Relaxed surfaces of CuNa3F6 (Ia-3)

Miller indices refer to the conventional cell with roughly a = 10.1 Å. A slab's termination, or an adsorbate's site, needn't be the most stable one. Unless it was free, the lattice is the bulk crystal's, which may come from another functional.

A (321) slab (16 Cu, 96 F and 48 Na atoms, net moment 14.4 μB), relaxed in r2SCAN+U with the first 58 atoms held:
160
Lattice="8.7362 0 0 -2.9121 21.7918 0 0 0 25.5122" pbc="T T F"
Na 1.224 2.194 11.134
F 1.874 12.436 11.084
Na 4.136 13.09 11.134
F 3.349 17.863 11.067
F 7.699 2.262 11.223
F 3.312 5.528 11.176
Na 7.513 7.332 11.242
F 4.786 10.956 11.159
Na 4.601 0.311 11.486
Cu 1.456 5.448 11.593
Cu 4.368 16.344 11.593
Na 7.048 10.585 11.701
Na 4.136 3.564 11.944
F -0.4 5.368 12.01
F 3.949 8.634 11.963
F 3.95 21.732 12.027
Na 1.689 8.702 12.052
F 5.387 14.824 12.12
Na 4.601 19.598 12.052
F -1.874 20.252 12.102
F 1.874 3.848 12.536
Na -1.224 14.336 12.59
F 5.387 17.56 12.646
F -0.437 8.865 12.71
F -0.4 12.131 12.664
F 1.037 14.293 12.693
F 5.424 1.957 12.802
Na -1.224 18.211 12.834
F 1.037 18.322 12.82
Cu 7.28 1.557 12.941
Cu 1.456 12.452 12.941
Na 4.136 6.694 13.049
F 0.4 1.156 13.081
F 1.875 6.583 13.063
F 6.261 7.345 13.237
F 1.875 10.612 13.19
F 3.312 12.773 13.219
F 3.349 16.04 13.172
Na 4.136 10.569 13.292
F 1.038 21.057 13.346
F 4.786 4.653 13.78
Na 7.048 5.307 13.831
F 6.261 10.08 13.763
Na 1.224 16.203 13.831
F 7.698 3.173 13.855
F -1.037 16.271 13.919
F 3.312 19.537 13.872
Na -1.224 21.341 13.938
Na 4.601 14.32 14.182
Cu 7.28 8.561 14.289
Cu 1.456 19.457 14.289
Na 1.224 2.802 14.397
Na 4.136 17.573 14.64
Na 4.601 0.919 14.748
F 6.861 0.851 14.659
Na -1.224 11.815 14.748
F 6.862 13.949 14.723
F -0.4 19.377 14.706
F -0.02 17.51 7.285
F 6.96 11.938 7.371
F 1.201 6.316 7.46
Na 4.828 11.936 7.463
F 7.931 4.738 7.689
F 3.398 16.631 7.747
F 3.383 1.19 7.758
Cu 1.653 17.226 7.849
Na 1.288 3.97 7.91
F -1.883 14.691 7.855
Na 1.29 0.575 7.957
F 3.509 3.793 8.177
Cu -0.482 6.446 8.207
F -0.267 8.294 8.419
F -1.092 20.276 8.387
Na 1.099 20.869 8.38
F 0.005 2.172 8.518
Na 6.891 9.847 8.467
F 4.661 10.109 8.528
F 0.434 13.189 8.47
F 2.245 19.016 8.456
Na 4.747 15.157 8.679
Na 1.971 7.883 8.798
Cu -1.424 13.147 8.82
Cu 4.323 2.302 8.923
Na -1.168 16.542 9.084
Na 4.289 18.309 9.055
F 5.387 13.089 9.2
F 5.422 0.81 9.286
Na 4.599 5.578 9.298
F 6.795 6.302 9.336
F 4.061 7.712 9.355
Na 1.072 11.309 9.48
F 1.02 16.457 9.505
F 5.411 3.514 9.84
Na 7.62 3.856 9.758
F -1.083 11.508 9.791
Na 7.614 0.518 9.896
F 5.409 20 9.887
F 2.474 9.703 10.025
F 1.119 0.264 10.136
F 1.089 4.372 10.084
F 5.465 16.662 10.05
Cu 4.356 9.337 10.25
F -1.07 14.266 10.299
Cu -1.448 20.223 10.258
F 6.196 8.952 10.397
Na 1.209 14.481 10.376
F -1.038 18.39 10.426
F 3.352 2.008 10.497
F 3.379 15.105 10.501
F 0.423 20.555 10.494
F 1.025 7.028 10.601
Na 1.25 18.427 10.636
F -0.432 7.076 14.786
F 1.075 12.441 14.798
F 5.654 19.234 14.822
F 2.456 1.1 15.264
F 3.988 6.496 15.335
F 1.9 17.886 15.254
F 2.601 4.256 15.367
Na 1.666 6.367 15.391
F -0.49 9.792 15.393
Na 1.642 10.301 15.53
F 3.919 10.366 15.454
F 5.451 15.994 15.548
Na 4.145 20.637 15.633
Cu 4.425 4.66 15.652
Cu -1.411 15.559 15.664
F 1.835 20.628 15.736
F 0.444 15.17 15.752
F 4.851 2.836 15.892
F 6.296 4.965 15.92
F 6.289 8.237 15.927
Na 7.06 2.796 15.98
F 4.045 13.21 16.161
F -2.57 21.468 16.198
F 1.947 8.329 16.365
F 6.129 11.729 16.548
Na -1.671 19.224 16.478
Na 4.08 8.246 16.631
Na 1.786 13.625 16.604
F -1.007 17.145 16.612
F 0.454 2.209 16.729
Na 7.517 6.478 16.779
Cu 4.313 11.499 16.839
Cu 1.489 0.735 17.043
F 0.522 5.319 17.081
Na 6.943 9.877 17.231
Na 1.236 16.899 17.151
F -1.739 14.717 17.295
F 2.542 11.539 17.371
Na 4.836 15.028 17.44
Na 2.093 3.857 17.517
F 4.066 4.907 17.463
F 2.724 15.347 17.566
F -0.641 21.011 17.657
F 3.631 19.933 17.812
F 4.782 10.045 17.917
Na 1.532 20.703 17.894
F 2.537 1.702 18.084
F 2.149 18.679 18.301
